Relaxed structures: C2/m Ni3Sn4(001) on Fm-3m TiC(100)

3 cells of Ni3Sn4(001) on 8 of TiC(100), with [130] along [001]; the film is strained by +0.9% and +0.8% in the plane and −0.6% along its normal. The learned potential PET-MAD placed the film on the substrate, for up to three pairs of terminations. DFT then relaxed up to 6 Å on each side of the interface, with the rest of the substrate held and the rest of the film rigid, and the same atoms of each slab alone.

The interface (48 C, 27 Ni, 36 Sn and 48 Ti atoms), relaxed in r2SCAN+rVV10:
159
Lattice="6.1178 6.1178 0 -6.1178 6.1178 0 0 0 40.32" pbc="T T F"
C -0.001 0 7.138
C -3.06 3.059 7.138
C -0.001 3.059 7.138
C 3.058 3.059 7.138
C -3.06 6.118 7.138
C -0.001 6.118 7.138
C 3.058 6.118 7.138
C -0.001 9.177 7.138
Ti -1.531 1.53 7.239
Ti 1.528 1.53 7.239
Ti -4.59 4.589 7.239
Ti -1.531 4.589 7.239
Ti 1.528 4.589 7.239
Ti 4.587 4.589 7.239
Ti -1.531 7.648 7.239
Ti 1.528 7.648 7.239
Ti -0.001 0.002 9.328
C 1.528 1.529 9.311
Ti -3.06 3.061 9.328
Ti -0.001 3.061 9.328
Ti 3.058 3.061 9.328
C -1.531 4.588 9.311
C 1.528 4.588 9.311
C 4.587 4.588 9.311
Ti -3.06 6.12 9.328
Ti -0.001 6.12 9.328
Ti 3.058 6.12 9.328
C -1.531 7.647 9.311
C 1.528 7.647 9.311
C 4.587 7.647 9.311
Ti -0.001 9.178 9.328
C 1.528 10.706 9.311
C 0 -0.001 11.464
Ti -1.53 1.532 11.472
Ti 1.528 1.532 11.472
C -3.059 3.058 11.464
C 0 3.058 11.464
C 3.059 3.058 11.464
Ti -4.589 4.591 11.472
Ti -1.53 4.591 11.472
Ti 1.528 4.591 11.472
Ti 4.587 4.591 11.472
C -3.059 6.117 11.464
C 0 6.117 11.464
C 3.058 6.117 11.464
Ti -1.53 7.65 11.472
Ti 1.528 7.649 11.472
C 0 9.176 11.464
C -1.527 1.528 13.644
C 1.532 1.532 13.644
Ti -3.058 3.062 13.62
Ti -0.001 3.06 13.617
C -4.586 4.588 13.644
C -1.535 4.591 13.638
C 1.529 4.587 13.628
C 4.591 4.592 13.644
Ti -6.114 6.119 13.618
Ti -3.054 6.119 13.621
Ti -0.009 6.119 13.62
Ti 3.06 6.119 13.619
C -1.534 7.647 13.638
C 1.529 7.651 13.627
Ti -3.058 9.175 13.62
Ti -0.001 9.177 13.617
Ti 1.537 4.594 15.747
Ti 1.537 7.643 15.747
C -3.05 3.056 15.816
C 0 3.053 15.774
Ti -4.576 4.59 15.758
Ti -1.544 4.586 15.786
Ti 4.588 4.6 15.759
C -6.102 6.119 15.788
C -3.06 6.119 15.848
C -0.007 6.119 15.773
C 3.064 6.119 15.786
Ti -4.576 7.647 15.758
Ti 4.588 7.637 15.759
Ti -1.544 7.651 15.786
C -3.05 9.181 15.816
C 0 9.184 15.774
Ti 0.018 3.077 17.798
Ti -6.085 6.118 17.838
Ti 0.004 6.118 17.818
Ti 0.018 9.16 17.799
Ti 3.058 3.09 17.904
C 1.533 4.591 17.915
Ti 3.021 6.119 17.885
C 1.533 7.646 17.915
Ti 3.058 9.147 17.904
C -1.508 4.562 18.018
C 4.605 4.651 18.043
Ti -3.038 6.119 17.954
C 4.605 7.587 18.043
C -1.508 7.675 18.018
C 1.529 1.557 18.059
C 1.529 10.68 18.059
Ni -1.253 4.23 19.948
Ni 4.68 6.118 19.866
Ni -1.253 8.006 19.948
Sn 0.52 1.943 20.247
Sn 0.52 10.294 20.248
Sn 0.682 6.118 20.421
Sn 3.236 4.029 20.711
Sn 3.236 8.206 20.71
Sn -2.848 6.117 20.88
Ni 0.922 4.018 21.799
Ni -5.203 6.119 21.787
Ni 0.922 8.219 21.799
Sn -1.445 4.058 22.647
Sn 4.635 6.117 22.582
Sn -1.445 8.176 22.647
Sn 1.422 2.025 23.338
Sn 1.422 6.118 23.34
Sn 1.422 10.211 23.338
Ni 3.123 4.076 23.404
Ni 3.123 8.158 23.403
Ni -2.979 6.116 23.462
Ni -2.602 4.072 25.05
Ni 3.516 6.111 25.05
Ni -2.602 8.15 25.05
Sn -0.881 2.034 25.158
Sn -0.881 6.113 25.158
Sn -0.881 10.191 25.158
Sn 1.943 4.079 25.789
Sn -4.175 6.118 25.789
Sn 1.943 8.157 25.789
Ni -0.411 4.091 26.726
Ni 5.707 6.13 26.726
Ni -0.411 8.17 26.726
Sn -2.763 4.109 27.667
Sn 3.354 6.148 27.667
Sn -2.763 8.187 27.667
Sn 0.067 2.075 28.293
Sn 0.067 6.153 28.293
Sn 0.067 10.232 28.293
Ni 1.783 4.116 28.405
Ni -4.334 6.155 28.405
Ni 1.783 8.195 28.405
Ni -3.923 4.114 30.031
Ni 2.195 6.153 30.031
Ni -3.923 8.192 30.031
Sn 3.872 4.112 30.196
Sn -2.246 6.152 30.196
Sn 3.872 8.191 30.196
Sn 0.617 4.113 30.712
Sn -5.5 6.153 30.712
Sn 0.617 8.192 30.712
Ni -1.778 4.112 31.742
Ni 4.34 6.151 31.742
Ni -1.778 8.191 31.742
Sn 2.013 2.072 32.776
Sn -4.104 4.112 32.776
Sn 2.013 6.151 32.776
Ni 0.412 4.112 33.149
Ni -5.706 6.152 33.149
Ni 0.412 8.191 33.149
Sn -1.156 2.075 33.221
Sn -1.156 6.154 33.221
Sn -1.156 10.232 33.221

The strained slab of C2/m Ni3Sn4(001) alone (27 Ni and 36 Sn atoms), relaxed in r2SCAN+rVV10:
63
Lattice="6.1178 6.1178 0 -6.1178 6.1178 0 0 0 26.88" pbc="T T F"
Sn 0.384 2.041 6.932
Sn 0.385 6.119 6.932
Sn 0.385 10.197 6.932
Ni -1.195 4.079 7.023
Ni 4.923 6.119 7.023
Ni -1.195 8.158 7.023
Sn 3.329 4.079 7.41
Sn -2.789 6.119 7.41
Sn 3.329 8.158 7.41
Ni 0.982 4.08 8.433
Ni -5.136 6.12 8.433
Ni 0.982 8.159 8.433
Sn -1.411 4.08 9.454
Sn 4.707 6.119 9.454
Sn -1.411 8.158 9.453
Sn 1.422 2.041 9.964
Sn 1.423 6.119 9.964
Sn 1.423 10.198 9.964
Ni 3.104 4.079 10.124
Ni -3.013 6.119 10.124
Ni 3.104 8.158 10.124
Ni -2.591 4.075 11.765
Ni 3.527 6.114 11.765
Ni -2.591 8.154 11.765
Sn -0.871 2.037 11.872
Sn -0.871 6.116 11.872
Sn -0.871 10.194 11.872
Sn 1.954 4.082 12.504
Sn -4.164 6.121 12.504
Sn 1.954 8.16 12.504
Ni -0.4 4.094 13.44
Ni 5.718 6.133 13.44
Ni -0.4 8.173 13.44
Sn -2.753 4.112 14.381
Sn 3.365 6.151 14.381
Sn -2.753 8.19 14.381
Sn 0.078 2.078 15.007
Sn 0.078 6.156 15.007
Sn 0.078 10.235 15.007
Ni 1.794 4.119 15.12
Ni -4.324 6.158 15.12
Ni 1.794 8.198 15.12
Ni -3.913 4.117 16.745
Ni 2.205 6.156 16.745
Ni -3.913 8.195 16.745
Sn 3.883 4.115 16.91
Sn -2.235 6.155 16.91
Sn 3.883 8.194 16.91
Sn 0.628 4.116 17.426
Sn -5.49 6.156 17.426
Sn 0.628 8.195 17.426
Ni -1.767 4.115 18.457
Ni 4.351 6.154 18.457
Ni -1.767 8.194 18.457
Sn 2.024 2.075 19.491
Sn -4.094 4.115 19.491
Sn 2.024 6.154 19.491
Sn -1.145 2.078 19.936
Ni 0.423 4.116 19.864
Ni -5.695 6.155 19.864
Sn -1.145 6.157 19.936
Ni 0.423 8.194 19.864
Sn -1.145 10.235 19.936
